Relaxed structures: Pm-3m HoRh(111) on F-43m AlAs(100)

5 cells of HoRh(111) on 6 of AlAs(100), with [1-21] along [01-1]; the film is strained by +0.8% and −3.0% in the plane and +1.5% along its normal. The learned potential PET-MAD placed the film on the substrate, for up to three pairs of terminations. DFT then relaxed up to 6 Å on each side of the interface, with the rest of the substrate held and the rest of the film rigid, and the same atoms of each slab alone.

The interface (42 Al, 42 As, 30 Ho and 30 Rh atoms), relaxed in r2SCAN+rVV10:
144
Lattice="0 8.0146 0 -12.0219 -4.0073 0 0 0 43.2" pbc="T T F"
As -6.01 -0.279 6.741
As -10.018 0.286 6.744
As -2.003 0.286 6.744
As -10.017 3.728 6.741
As -2.002 3.728 6.741
As -6.011 4.293 6.744
Al -10.015 -2.001 6.92
Al -6.008 2.007 6.92
Al -2.001 6.014 6.92
Al -8.013 -0.002 8.213
Al -4.008 -0.003 8.213
Al -12.02 4.005 8.213
Al -8.015 4.005 8.213
Al -4.006 4.005 8.213
Al 0 4.005 8.213
As -12.007 -2.007 9.663
As -8.03 -2.006 9.663
As -8 2 9.663
As -4.022 2.002 9.663
As -3.993 6.007 9.663
As -0.015 6.009 9.663
Al -10.018 -2.004 11.076
Al -6.011 -2.004 11.076
Al -10.018 2.004 11.076
Al -6.011 2.004 11.076
Al -2.004 2.004 11.076
Al -2.004 6.011 11.076
As -10.018 0 12.493
As -6.011 0 12.493
As -2.004 0 12.493
As -10.018 4.007 12.493
As -6.011 4.007 12.493
As -2.004 4.007 12.493
Al -8.015 0 13.909
Al -4.007 0 13.909
Al 0 0 13.909
Al -8.015 4.007 13.909
Al -4.007 4.007 13.909
Al 0 4.007 13.909
As -8.015 -2.004 15.326
As -8.015 2.004 15.326
As -4.007 2.004 15.326
As 0 2.004 15.326
As -4.007 6.011 15.326
As 0 6.011 15.326
Al -10.018 -2.004 16.743
Al -6.011 -2.004 16.743
Al -10.018 2.004 16.743
Al -6.011 2.004 16.743
Al -2.004 2.004 16.743
Al -2.004 6.011 16.743
As -10.018 0 18.16
As -6.011 0 18.16
As -2.004 0 18.16
As -10.018 4.007 18.16
As -6.011 4.007 18.16
As -2.004 4.007 18.16
Al -0.025 0.016 19.55
Al -8.013 0.04 19.587
Al -3.989 -0.001 19.566
Al -8.012 4.025 19.583
Al -3.995 4.018 19.59
Al -0.011 4.004 19.582
As -8.066 -1.97 20.996
As -7.949 2.042 21.045
As -3.902 1.989 20.982
As -0.116 1.985 20.984
As -4.011 6.037 21.016
As 0 6.043 20.953
Al -10.129 -2.012 22.333
Al -6.066 -1.93 22.392
Al -5.858 2.051 22.388
Al -10.01 2.155 22.364
Al -1.978 6.016 22.409
Al -2.018 1.938 22.586
As -10.53 0.101 23.549
As -5.574 4.115 23.75
As -10.229 4.089 23.849
As -5.989 0.077 23.866
As -1.749 -0.208 24.052
As -1.936 4.122 24.07
Al -3.968 -0.889 24.986
Rh -2.24 1.948 25.095
Al -7.341 3.153 25.107
Al -9.135 -0.904 25.196
Rh -11.991 -0.1 25.545
Rh -3.892 4.598 25.537
Rh -7.427 0.799 25.767
Rh -8.952 4.773 25.84
Ho -9.934 1.944 26.024
Ho -11.742 -2.69 26.071
Ho -6.551 -2.071 26.235
Ho -4.692 1.844 26.222
Ho -1.651 6.003 26.392
Rh -4.35 -0.816 27.474
Rh -2.029 3.325 27.479
Rh -9.325 -0.806 27.585
Rh -6.885 3.284 27.561
Rh -11.673 3.199 27.816
Ho -2.129 0.635 28.348
Ho -11.667 0.396 28.445
Ho -6.955 0.555 28.419
Ho -4.379 4.542 28.383
Ho -9.257 4.503 28.489
Rh -11.693 -2.17 29.449
Rh -6.839 -2.133 29.406
Rh -4.507 1.878 29.353
Rh -2.052 5.904 29.444
Rh -9.313 1.832 29.473
Ho -9.278 -0.82 30.445
Ho -4.48 -0.799 30.398
Ho -6.858 3.206 30.42
Ho -2.076 3.204 30.408
Ho -11.72 3.183 30.474
Rh -11.697 0.523 31.396
Rh -6.889 0.523 31.396
Rh -2.08 0.523 31.396
Rh -9.293 4.53 31.396
Rh -4.484 4.53 31.396
Ho -11.694 -2.149 32.373
Ho -6.885 -2.149 32.373
Ho -9.29 1.859 32.373
Ho -4.481 1.859 32.373
Ho -2.077 5.866 32.373
Rh -9.291 -0.811 33.441
Rh -4.482 -0.811 33.441
Rh -11.695 3.196 33.441
Rh -6.887 3.196 33.441
Rh -2.078 3.196 33.441
Ho -11.696 0.528 34.382
Ho -6.887 0.528 34.382
Ho -2.078 0.528 34.382
Ho -9.291 4.535 34.382
Ho -4.482 4.535 34.382
Rh -11.697 -2.149 35.294
Rh -6.888 -2.149 35.294
Rh -9.293 1.858 35.294
Rh -4.484 1.858 35.294
Rh -2.079 5.865 35.294
Ho -9.29 -0.772 36.383
Ho -4.482 -0.772 36.383
Ho -11.695 3.235 36.383
Ho -6.886 3.235 36.383
Ho -2.077 3.235 36.383

The strained slab of Pm-3m HoRh(111) alone (30 Ho and 30 Rh atoms), relaxed in r2SCAN+rVV10:
60
Lattice="0 8.0146 0 -12.0219 -4.0073 0 0 0 24" pbc="T T F"
Rh -11.712 0.654 6.847
Rh -6.904 0.654 6.847
Rh -2.095 0.654 6.847
Rh -9.308 4.661 6.847
Rh -4.499 4.661 6.847
Ho -11.708 -2.087 7.264
Ho -6.899 -2.087 7.264
Ho -9.304 1.92 7.264
Ho -4.495 1.92 7.264
Ho -2.091 5.927 7.264
Rh -9.302 -0.73 8.369
Rh -4.493 -0.73 8.369
Rh -11.706 3.277 8.369
Rh -6.898 3.277 8.369
Rh -2.089 3.277 8.369
Ho -11.704 0.585 9.386
Ho -6.896 0.585 9.386
Ho -2.087 0.585 9.386
Ho -9.3 4.592 9.386
Ho -4.491 4.592 9.386
Rh -11.708 -2.093 10.33
Rh -6.899 -2.093 10.33
Rh -9.303 1.915 10.33
Rh -4.495 1.915 10.33
Rh -2.09 5.922 10.33
Ho -9.3 -0.757 11.303
Ho -4.492 -0.757 11.303
Ho -11.705 3.251 11.303
Ho -6.896 3.251 11.303
Ho -2.087 3.251 11.303
Rh -11.703 0.572 12.312
Rh -6.894 0.572 12.312
Rh -2.086 0.572 12.312
Rh -9.299 4.58 12.312
Rh -4.49 4.58 12.312
Ho -11.7 -2.099 13.289
Ho -6.891 -2.099 13.289
Ho -9.296 1.908 13.289
Ho -4.487 1.908 13.289
Ho -2.083 5.915 13.289
Rh -9.297 -0.762 14.357
Rh -4.488 -0.762 14.357
Rh -11.701 3.245 14.357
Rh -6.893 3.245 14.357
Rh -2.084 3.245 14.357
Ho -11.701 0.578 15.297
Ho -6.893 0.578 15.297
Ho -2.084 0.578 15.297
Ho -9.297 4.585 15.297
Ho -4.488 4.585 15.297
Rh -11.703 -2.1 16.21
Rh -6.894 -2.1 16.21
Rh -9.298 1.907 16.21
Rh -4.49 1.907 16.21
Rh -2.085 5.915 16.21
Ho -9.296 -0.723 17.299
Ho -4.487 -0.723 17.299
Ho -11.7 3.285 17.299
Ho -6.892 3.285 17.299
Ho -2.083 3.284 17.299

The interface (42 Al, 42 As, 30 Ho and 30 Rh atoms), relaxed in r2SCAN+rVV10:
144
Lattice="0 8.0146 0 -12.0219 -4.0073 0 0 0 44.8" pbc="T T F"
As -6.008 -0.023 6.671
As -10.015 3.984 6.671
As -2.001 3.984 6.671
Al -7.49 -0.001 8.464
Al -4.533 0.002 8.468
Al -11.498 4.006 8.464
Al -8.54 4.009 8.468
Al -3.483 4.006 8.464
Al -0.526 4.009 8.468
As -12.018 -2.002 9.78
As -8.015 -2.003 9.782
As -8.011 2.005 9.78
As -4.007 2.004 9.782
As -4.003 6.012 9.78
As 0 6.012 9.782
Al -10.018 -1.98 11.211
Al -10.017 1.98 11.209
Al -6.011 2.028 11.211
Al -2.003 1.98 11.209
Al -6.01 5.987 11.209
Al -2.004 6.035 11.211
As -10.018 0 12.62
As -6.011 0 12.62
As -2.004 0 12.62
As -10.018 4.007 12.62
As -6.011 4.007 12.62
As -2.004 4.007 12.62
Al -8.015 0 14.037
Al -4.007 0 14.037
Al 0 0 14.037
Al -8.015 4.007 14.037
Al -4.007 4.007 14.037
Al 0 4.007 14.037
As -8.015 -2.004 15.454
As -8.015 2.004 15.454
As -4.007 2.004 15.454
As 0 2.004 15.454
As -4.007 6.011 15.454
As 0 6.011 15.454
Al -10.018 -2.004 16.871
Al -6.011 -2.004 16.871
Al -10.018 2.004 16.871
Al -6.011 2.004 16.871
Al -2.004 2.004 16.871
Al -2.004 6.011 16.871
As -10.018 0 18.287
As -6.011 0 18.287
As -2.004 0 18.287
As -10.018 4.007 18.287
As -6.011 4.007 18.287
As -2.004 4.007 18.287
Al -8.015 0 19.704
Al -4.007 0 19.704
Al 0 0 19.704
Al -8.015 4.007 19.704
Al -4.007 4.007 19.704
Al 0 4.007 19.704
As -12.013 -2.014 21.137
As -8.07 -2.016 21.132
As -8.105 2.013 21.079
As -3.978 1.995 21.116
As -3.934 6.026 21.06
As -12.014 2.005 21.171
Al -5.955 -1.966 22.381
Al -6.079 2.057 22.393
Al -10.065 -2.072 22.642
Al -10.011 2.019 22.637
Al -1.973 1.95 22.591
Al -2.018 6.055 22.592
As -6.055 0.042 23.727
As -5.935 4.059 23.757
As -2.113 4.003 23.923
As -9.936 -0.034 24.029
As -1.892 -0.019 24.117
As -10.154 3.959 24.174
Al -7.922 4.719 25.002
Al -4.083 0.625 25.076
Al -0.046 4.227 25.164
Al -7.826 -0.511 25.349
Al -4.127 3.448 25.371
Al -11.911 2.911 26.464
Rh -1.8 0.343 26.596
Rh -9.614 3.868 26.689
As -5.084 -0.988 26.801
As -7.088 2.986 26.83
As -1.986 2.721 27.132
Rh -5.118 4.618 27.432
Rh -6.981 0.571 27.46
Rh -0.296 4.53 27.473
Ho -11.386 -2.288 27.707
Ho -9.591 1.414 27.806
Ho -2.524 5.954 27.859
Ho -7.509 -2.213 27.981
Ho -4.55 1.827 27.97
Rh -11.91 3.092 29.029
Rh -4.771 -0.778 29.238
Rh -7.136 3.097 29.258
Rh -9.556 -0.916 29.373
Rh -2.406 3.45 29.383
Ho -2.167 0.586 29.912
Ho -9.545 4.307 30.074
Ho -11.934 0.449 30.179
Ho -7.13 0.442 30.19
Ho -4.802 4.54 30.17
Rh -11.885 -2.244 31.065
Rh -7.175 -2.237 31.13
Rh -9.524 1.766 31.12
Rh -4.677 1.831 31.09
Rh -2.332 5.918 31.076
Ho -9.525 -0.92 32.129
Ho -4.647 -0.819 32.106
Ho -7.112 3.133 32.143
Ho -2.312 3.133 32.124
Ho -11.949 3.154 32.067
Rh -11.914 0.465 33.081
Rh -7.106 0.465 33.081
Rh -2.297 0.465 33.081
Rh -9.51 4.473 33.081
Rh -4.701 4.472 33.081
Ho -11.911 -2.206 34.058
Ho -7.103 -2.206 34.058
Ho -9.507 1.801 34.058
Ho -4.698 1.801 34.058
Ho -2.294 5.808 34.058
Rh -9.508 -0.869 35.126
Rh -4.699 -0.869 35.126
Rh -11.912 3.138 35.126
Rh -7.104 3.138 35.126
Rh -2.295 3.138 35.126
Ho -11.913 0.47 36.066
Ho -7.104 0.47 36.066
Ho -2.295 0.47 36.066
Ho -9.508 4.478 36.066
Ho -4.699 4.478 36.066
Rh -11.914 -2.207 36.98
Rh -7.105 -2.207 36.98
Rh -9.51 1.8 36.98
Rh -4.701 1.8 36.98
Rh -2.296 5.807 36.98
Ho -9.507 -0.83 38.068
Ho -4.699 -0.83 38.068
Ho -11.912 3.177 38.068
Ho -7.103 3.177 38.068
Ho -2.294 3.177 38.068

The interface (42 Al, 42 As, 30 Ho and 30 Rh atoms), relaxed in r2SCAN+rVV10:
144
Lattice="0 8.0146 0 -12.0219 -4.0073 0 0 0 44.8" pbc="T T F"
As -6.008 -0.023 6.642
As -10.015 3.984 6.642
As -2.001 3.984 6.642
Al -7.49 -0.001 8.435
Al -4.533 0.002 8.439
Al -11.498 4.006 8.435
Al -8.54 4.009 8.439
Al -3.483 4.006 8.435
Al -0.526 4.009 8.439
As -12.018 -2.002 9.751
As -8.015 -2.003 9.754
As -8.011 2.005 9.751
As -4.007 2.004 9.754
As -4.003 6.012 9.751
As 0 6.012 9.754
Al -10.018 -1.98 11.182
Al -10.017 1.98 11.18
Al -6.011 2.028 11.182
Al -2.003 1.98 11.18
Al -6.01 5.987 11.18
Al -2.004 6.035 11.182
As -10.018 0 12.591
As -6.011 0 12.591
As -2.004 0 12.591
As -10.018 4.007 12.591
As -6.011 4.007 12.591
As -2.004 4.007 12.591
Al -8.015 0 14.008
Al -4.007 0 14.008
Al 0 0 14.008
Al -8.015 4.007 14.008
Al -4.007 4.007 14.008
Al 0 4.007 14.008
As -8.015 -2.004 15.425
As -8.015 2.004 15.425
As -4.007 2.004 15.425
As 0 2.004 15.425
As -4.007 6.011 15.425
As 0 6.011 15.425
Al -10.018 -2.004 16.842
Al -6.011 -2.004 16.842
Al -10.018 2.004 16.842
Al -6.011 2.004 16.842
Al -2.004 2.004 16.842
Al -2.004 6.011 16.842
As -10.018 0 18.259
As -6.011 0 18.259
As -2.004 0 18.259
As -10.018 4.007 18.259
As -6.011 4.007 18.259
As -2.004 4.007 18.259
Al -8.015 0 19.675
Al -4.007 0 19.675
Al 0 0 19.675
Al -8.015 4.007 19.675
Al -4.007 4.007 19.675
Al 0 4.007 19.675
As -11.962 -2.01 21.063
As -8.05 -1.989 21.137
As -11.988 2.018 21.14
As -8.081 1.997 21.058
As -4.006 2.047 21.126
As -4.006 5.975 21.055
Al -6.11 2.038 22.463
Al -1.908 2.04 22.475
Al -5.985 5.968 22.477
Al -2.03 5.967 22.483
Al -10.061 -1.984 22.623
Al -9.976 2.027 22.625
As -5.845 0.006 23.778
As -2.171 0.003 23.785
As -6.299 4.008 23.954
As -1.726 4.013 23.976
As -10.114 0.028 24.076
As -9.914 4.036 24.081
Al -4.017 3.643 24.703
Al -7.838 -0.456 24.983
Al -4.01 1.059 25.042
Al -0.169 7.563 24.98
Al -11.976 0.945 25.718
Al -8.035 4.948 25.731
As -4.093 5.168 26.548
As -7.836 1.08 26.884
As -0.182 1.098 26.874
Ho -9.755 -0.972 27.106
Ho -10.282 3.046 27.114
Ho -6.025 3.143 27.279
Ho -1.995 3.18 27.262
Ho -3.981 -0.432 27.659
Rh -11.59 0.551 28.247
Rh -8.441 4.554 28.261
Rh -6.197 0.579 28.771
Rh -1.793 0.593 28.77
Rh -3.961 4.596 28.915
Ho -6.454 -2.085 29.362
Ho -1.519 5.942 29.392
Ho -11.313 -2.275 29.521
Ho -8.708 1.732 29.525
Ho -3.991 2.001 29.778
Rh -8.851 -0.88 30.489
Rh -11.155 3.137 30.497
Rh -6.4 3.273 30.519
Rh -1.588 3.277 30.534
Rh -3.993 -0.721 30.563
Ho -11.211 0.513 31.437
Ho -8.8 4.52 31.431
Ho -6.415 0.523 31.569
Ho -1.578 0.524 31.573
Ho -3.999 4.648 31.614
Rh -11.212 -2.135 32.458
Rh -6.427 -2.123 32.452
Rh -8.806 1.872 32.462
Rh -1.571 5.89 32.458
Rh -3.998 1.901 32.566
Ho -8.811 -0.791 33.48
Ho -4.002 -0.791 33.48
Ho -11.215 3.216 33.48
Ho -6.406 3.216 33.48
Ho -1.598 3.216 33.48
Rh -11.216 0.545 34.472
Rh -6.407 0.545 34.472
Rh -1.599 0.545 34.472
Rh -8.812 4.552 34.472
Rh -4.003 4.552 34.472
Ho -11.214 -2.132 35.437
Ho -6.405 -2.132 35.437
Ho -8.809 1.876 35.437
Ho -4 1.876 35.437
Ho -1.596 5.883 35.437
Rh -8.812 -0.817 36.463
Rh -4.003 -0.817 36.463
Rh -11.216 3.19 36.463
Rh -6.407 3.19 36.463
Rh -1.599 3.19 36.463
Ho -11.214 0.529 37.636
Ho -6.406 0.528 37.636
Ho -1.597 0.529 37.636
Ho -8.81 4.536 37.636
Ho -4.001 4.536 37.636
Rh -11.216 -2.233 38.049
Rh -8.812 1.774 38.049
Rh -4.003 1.774 38.049
Rh -6.407 5.782 38.049
Rh -1.599 5.782 38.049

The strained slab of Pm-3m HoRh(111) alone (30 Ho and 30 Rh atoms), relaxed in r2SCAN+rVV10:
60
Lattice="0 8.0146 0 -12.0219 -4.0073 0 0 0 24" pbc="T T F"
Ho -8.816 -0.796 6.857
Ho -4.007 -0.796 6.857
Ho -11.22 3.211 6.857
Ho -6.411 3.211 6.857
Ho -1.602 3.211 6.857
Rh -11.219 0.577 7.893
Rh -6.41 0.577 7.893
Rh -1.601 0.577 7.893
Rh -8.814 4.584 7.893
Rh -4.006 4.584 7.893
Ho -11.219 -2.108 8.786
Ho -6.41 -2.108 8.786
Ho -8.815 1.899 8.786
Ho -4.006 1.899 8.786
Ho -1.602 5.906 8.786
Rh -8.816 -0.77 9.722
Rh -4.007 -0.77 9.722
Rh -11.22 3.237 9.722
Rh -6.411 3.237 9.722
Rh -1.602 3.237 9.722
Ho -11.215 0.565 10.754
Ho -6.406 0.565 10.754
Ho -1.597 0.565 10.754
Ho -8.811 4.572 10.754
Ho -4.002 4.572 10.754
Rh -11.212 -2.11 11.713
Rh -6.403 -2.11 11.713
Rh -8.808 1.898 11.713
Rh -3.999 1.898 11.713
Rh -1.595 5.905 11.713
Ho -8.806 -0.779 12.725
Ho -3.997 -0.779 12.725
Ho -11.21 3.228 12.725
Ho -6.401 3.228 12.725
Ho -1.592 3.228 12.725
Rh -11.211 0.557 13.716
Rh -6.402 0.557 13.716
Rh -1.593 0.557 13.716
Rh -8.807 4.564 13.716
Rh -3.998 4.564 13.716
Ho -11.208 -2.119 14.681
Ho -6.4 -2.119 14.681
Ho -8.804 1.888 14.681
Ho -3.995 1.888 14.681
Ho -1.591 5.895 14.681
Rh -8.806 -0.805 15.708
Rh -3.997 -0.805 15.708
Rh -11.211 3.202 15.708
Rh -6.402 3.202 15.708
Rh -1.593 3.202 15.708
Ho -11.209 0.541 16.88
Ho -6.4 0.541 16.88
Ho -1.592 0.541 16.88
Ho -8.805 4.548 16.88
Ho -3.996 4.548 16.88
Rh -11.211 -2.221 17.294
Rh -8.806 1.787 17.294
Rh -3.998 1.787 17.294
Rh -6.402 5.794 17.294
Rh -1.593 5.794 17.294
